Relaxed surfaces of SrWN2O (Pna21)

Miller indices refer to the conventional cell with roughly a = 5.6 Å, b = 5.6 Å, c = 8.2 Å. A slab's termination, or an adsorbate's site, needn't be the most stable one. Unless it was free, the lattice is the bulk crystal's, which may come from another functional.

A (001) slab (16 N, 8 O, 8 Sr and 8 W atoms), relaxed in r2SCAN with the first 14 atoms held:
40
Lattice="5.558 0 0 0 5.5766 0 0 0 31.9731" pbc="T T F"
Sr 0.041 0.033 13.605
Sr 2.82 2.755 13.605
N 0.012 2.961 13.907
N 2.791 5.404 13.907
W 2.846 0.066 15.675
W 0.067 2.722 15.675
N 1.368 1.409 15.828
N 4.147 1.379 15.828
O 4.071 4.133 16.145
O 1.292 4.232 16.145
Sr 2.738 2.821 17.828
Sr 5.517 5.544 17.828
N 2.767 0.172 18.129
N 5.546 2.616 18.129
O 5.075 3.205 8.63
O 2.296 5.16 8.63
Sr 2.798 2.872 9.622
Sr 0.019 5.493 9.622
N 2.8 0.17 9.76
N 0.021 2.618 9.76
W 0.015 2.861 11.616
N 1.448 4.192 11.629
N 4.227 4.173 11.629
W 2.794 5.503 11.616
O 1.395 1.397 11.949
O 4.174 1.392 11.949
W 5.536 2.859 19.892
W 2.757 5.506 19.892
N 1.368 4.183 20.068
N 4.147 4.182 20.068
O 1.371 1.394 20.372
O 4.15 1.394 20.372
Sr 5.538 0.017 21.979
Sr 2.759 2.772 21.979
N 5.538 2.964 22.441
N 2.759 5.401 22.441
W 2.759 0.216 24.166
W 5.538 2.573 24.166
N 1.369 1.394 24.47
N 4.148 1.394 24.47

A (011) slab (24 N, 12 O, 12 Sr and 12 W atoms), relaxed in r2SCAN with the first 20 atoms held:
60
Lattice="5.558 0 0 0 10.1202 0 0 0 28.4425" pbc="T T F"
W 0.067 4.885 12.354
W 2.712 9.945 12.354
Sr 0.041 1.676 13.457
N 1.368 4.289 13.533
Sr 2.738 6.736 13.457
N 1.411 9.349 13.533
N 4.147 4.273 13.559
N 4.19 9.333 13.559
N 2.791 1.815 13.794
N 5.546 6.875 13.794
W 2.846 3.422 14.57
W 5.491 8.482 14.57
Sr 2.82 0.103 15.839
N 0.012 0.468 15.834
Sr 5.517 5.163 15.839
N 2.767 5.528 15.834
O 1.292 3.036 16.006
O 1.487 8.097 16.006
O 4.071 2.982 16.089
O 4.266 8.042 16.089
W 2.776 3.467 8.145
W 0.003 8.528 8.145
N 4.183 2.546 8.834
N 1.359 2.559 8.817
N 1.419 7.619 8.817
N 4.153 7.606 8.834
N 0.011 0.065 8.89
N 2.768 5.125 8.89
Sr 2.782 0.114 9.129
Sr 5.555 5.174 9.129
W 5.556 1.796 9.965
W 2.781 6.856 9.965
O 1.443 0.94 11.219
O 4.155 0.912 11.231
N 0.02 3.429 11.168
O 1.336 6 11.219
O 4.182 5.972 11.231
N 2.759 8.489 11.168
Sr 2.823 3.277 11.346
Sr 5.514 8.337 11.346
W 5.502 1.794 17.092
W 2.835 6.854 17.092
Sr 2.685 3.696 18.144
Sr 0.094 8.757 18.144
N 4.24 1.088 18.25
N 1.437 1.429 18.237
N 5.461 3.725 18.248
N 4.097 6.148 18.25
N 1.342 6.489 18.237
N 2.876 8.785 18.248
W 2.595 0.546 19.465
O 4.766 3.81 19.478
W 0.184 5.606 19.465
O 3.571 8.87 19.478
O 1.618 4.688 20.25
O 1.161 9.748 20.25
Sr 0.002 1.848 20.645
Sr 2.777 6.909 20.645
N 3.02 1.684 20.755
N 5.317 6.744 20.755

A (012) slab (32 N, 16 O, 16 Sr and 16 W atoms), relaxed in r2SCAN with the first 26 atoms held:
80
Lattice="5.558 0 0 0 13.9898 0 0 0 28.8839" pbc="T T F"
N 2.791 1.244 12.173
N 1.368 3.665 12.75
N 4.147 3.64 12.768
O 4.266 10.799 13.042
O 1.487 10.878 12.982
W 2.846 2.502 13.439
Sr 2.738 5.998 13.492
W 2.712 9.391 13.519
Sr 2.82 12.94 13.531
N 0.012 13.285 13.648
N 5.546 6.016 13.856
N 1.411 8.437 14.433
N 4.19 8.412 14.451
O 4.071 1.581 14.725
O 1.292 1.661 14.665
W 5.491 7.274 15.122
W 0.067 0.173 15.202
Sr 5.517 3.722 15.215
Sr 0.041 10.77 15.175
N 2.767 4.068 15.331
N 2.791 10.788 15.539
N 1.368 13.209 16.116
N 4.147 13.184 16.134
O 1.487 6.433 16.348
O 4.266 6.353 16.408
W 2.846 12.045 16.805
N 0.02 3.287 7.515
O 1.269 10.534 8.095
O 4.267 10.513 8.17
Sr 5.519 12.574 8.264
Sr 0.05 5.866 8.481
N 2.738 13.132 8.587
N 2.732 5.681 8.892
W 0.043 9.5 8.978
W 0.05 2.523 9.062
N 4.233 8.058 9.302
N 1.339 8.121 9.417
O 4.213 1.384 9.586
O 1.58 1.569 9.584
W 2.833 7.077 9.993
Sr 2.787 10.549 10.115
W 2.775 13.926 10.124
N 5.545 3.938 10.25
Sr 2.823 3.757 10.417
N 0.019 10.404 10.614
N 4.158 12.872 11.047
N 1.318 12.956 11.017
O 4.084 6.027 11.387
O 1.312 6.075 11.388
N 2.785 8.538 11.935
W 5.543 11.895 11.854
Sr 0.051 1.277 12.036
Sr 5.52 8.185 11.958
W 0.043 4.792 12.08
Sr 2.744 1.577 16.859
W 2.702 4.929 16.919
Sr 2.81 8.586 16.885
N 5.548 8.778 17.011
N 5.542 1.566 17.228
O 1.188 11.165 17.75
N 4.096 3.913 17.8
N 1.388 3.953 17.752
O 3.869 10.893 18.013
Sr 0 6.388 18.499
Sr 0.013 13.315 18.542
N 2.775 13.411 18.646
W 5.48 2.984 18.692
W 0.042 9.916 18.698
N 2.741 6.26 19.01
N 4.293 8.577 19.647
N 1.495 8.842 19.55
O 1.37 1.789 19.798
O 4.244 1.766 19.866
W 2.785 0.592 20.054
N 0.024 4.218 20.069
W 2.805 7.711 20.082
N 5.493 11.108 20.086
Sr 2.715 3.959 20.206
Sr 2.806 11.317 20.311
N 2.743 13.558 21.46
